Relaxed structures: Cmcm LaRh(010) on C2/m BiS2(10-1)

3 cells of LaRh(010) on 1 of BiS2(10-1), with [100] along [010]; the film is strained by +3.5% and +1.5% in the plane and −4.1% along its normal. The learned potential PET-MAD placed the film on the substrate, for up to three pairs of terminations. DFT then relaxed up to 6 Å on each side of the interface, with the rest of the substrate held and the rest of the film rigid, and the same atoms of each slab alone.

The interface (16 Bi, 12 La, 12 Rh and 32 S atoms), relaxed in r2SCAN+rVV10:
72
Lattice="4.0233 0 0 0 12.7182 0 0 0 46.08" pbc="T T F"
S 4.004 5.043 7.005
Bi 0.012 1.277 7.184
S 4.008 11.675 7.757
Bi 1.976 6.071 8.387
S 4.017 8.27 8.37
S 2.025 1.565 8.987
S 2.011 3.389 9.898
S 0.005 9.079 10.275
Bi 2.012 11.151 10.345
S 0.001 5.838 10.938
S 0 0.152 11.412
Bi 4.022 3.402 11.938
Bi 2.012 7.021 12.508
S 2.012 10.306 12.899
S 2.012 4.579 13.448
Bi 0 11.963 13.868
S 2.012 1.344 13.999
S 0 7.094 14.525
S 0 8.923 15.454
S 2.012 1.956 15.98
Bi 0 4.054 16.112
S 2.012 11.439 16.532
S 2.012 5.711 17.08
Bi 2.012 8.997 17.472
Bi 0 12.555 18.172
S 0 3.122 18.563
S 0 10.113 19.112
Bi 2.012 4.78 19.532
S 0 6.878 19.663
S 2.012 12.629 20.189
S 2.012 1.739 21.119
S 0 7.49 21.644
Bi 2.012 9.588 21.776
S 0 4.255 22.196
S 0 11.246 22.744
Bi 0 1.813 23.136
Bi 1.984 5.44 23.749
S 2.013 8.621 24.182
S 2.017 3.008 24.78
Bi 0.001 10.275 25.182
S 2.014 12.266 25.312
S 4.014 5.883 25.812
S 0.09 7.606 26.906
S 2.019 0.289 27.278
Bi 0.04 3.528 27.27
Bi 2.041 5.242 28.788
S 2.022 9.765 29.157
La 0.012 12.069 29.422
S 2.027 1.59 29.746
La 0.011 7.862 29.974
La 0.018 3.29 30.866
Rh 2.023 10.636 31.347
Rh 2.024 5.665 31.443
Rh 2.026 0.57 31.787
Rh 2.025 7.931 32.65
Rh 2.027 3.376 33.19
La 0.015 9.67 33.353
La 0.013 5.627 33.611
La 0.014 1.174 33.711
Rh 2.027 11.605 33.773
La 2.027 3.475 36.191
La 2.027 7.714 36.191
La 2.027 11.954 36.191
Rh 0.018 1.35 36.696
Rh 0.018 5.589 36.696
Rh 0.018 9.829 36.696
Rh 0.011 3.466 38.606
Rh 0.011 7.705 38.606
Rh 0.011 11.944 38.606
La 2.028 1.352 39.181
La 2.028 5.592 39.181
La 2.028 9.831 39.181

The strained slab of Cmcm LaRh(010) alone (12 La and 12 Rh atoms), relaxed in r2SCAN+rVV10:
24
Lattice="4.0233 0 0 0 12.7182 0 0 0 21.6" pbc="T T F"
La 0.039 3.616 6.479
La 0.083 7.87 6.478
La 3.923 12.102 6.474
Rh 1.718 1.505 7.116
Rh 2.405 5.727 7.127
Rh 1.783 9.952 7.116
Rh 2.008 12.09 8.932
Rh 2.025 3.618 8.953
Rh 2.036 7.839 8.953
La 3.97 1.495 9.56
La 0.097 5.733 9.567
La 3.985 9.972 9.56
La 2.023 3.614 11.977
La 2.023 7.854 11.977
La 2.023 12.093 11.977
Rh 0.014 1.49 12.482
Rh 0.014 5.729 12.482
Rh 0.014 9.968 12.482
Rh 0.006 3.605 14.392
Rh 0.006 7.845 14.392
Rh 0.006 12.084 14.392
La 2.023 1.492 14.967
La 2.023 5.731 14.967
La 2.023 9.97 14.967
